Computed properties of Nb3Ir5 (Amm2)

This crystal was derived from V3Ir5 (Amm2; itself a constructed crystal) by replacing V by Nb.

Method
Our DFT code relaxed the cell in r2SCAN, with our DFT code's soft PAW datasets, plane waves to 500 eV, Gaussian smearing of 0.1 eV. That geometry also served for optB88-vdW (VASP). A copy was also relaxed with the hybrid HSE06 (our DFT code) and the machine-learned potential PET-OMat-S.

Computing times, on virtual CPUs of a shared AMD EPYC server
Method | k-points | One run
r2SCAN (our DFT code) | 9×8×8 | 2.7 min on 1 CPU
optB88-vdW (VASP) | 9×8×8 | not given
revTPSS (VASP) | 9×8×8 | not given
MS1 (VASP) | 9×8×8 | not given
HSE06 (our DFT code) | 7×7×7 | 72 s on 8 CPUs
PET-OMat-S | n/a | under 1 s on 1 CPU
One run is the wall time to compute the 8-atom cell from scratch, at fixed geometry with those k-points, plus any analysis of its bands, orbitals and charges, which differs between methods.

HSE06 tends to make a metal's bands too wide and its moments too large, so a GGA is often nearer to measurement. The density of states is a broadened average over interpolated bands, and can be 20% or more from the value at the Fermi level itself.

Structure
Orthorhombic, Amm2 (No. 38), with a = 4.524 Å, b = 5.603 Å, c = 9.697 Å
Nb 2a (0, 0, 0.001), 2a (0, 0, 0.511), 2b (1/2, 0, 0.323)
Ir 2b (1/2, 0, 0.832), 4d (0, 0.255, 0.259), 4e (1/2, 0.250, 0.082)

Properties
Property | Method and value
Formation energy (eV/atom) | r2SCAN gives −0.582, HSE06 gives −0.666, PET-OMat-S gives −0.516
Volume per atom (Å³) | r2SCAN gives 15.36, HSE06 gives 15.17, PET-OMat-S gives 15.69
Bulk modulus (GPa) | r2SCAN gives 293, PET-OMat-S gives 259
Density of states within 0.4 eV of E_F (states/eV per atom) | r2SCAN gives 0.63, HSE06 gives 0.47, optB88-vdW gives 0.70
Shear modulus (GPa) | r2SCAN gives 144, PET-OMat-S gives 116
Debye temperature from elasticity (K) | r2SCAN gives 391, PET-OMat-S gives 354

It has no band gap in r2SCAN, and the states at the Fermi level are mainly Nb d and Ir d. It has none in HSE06 either.

Stability
At 0 K, PBEsol in our DFT code finds no imaginary vibration at the zone centre.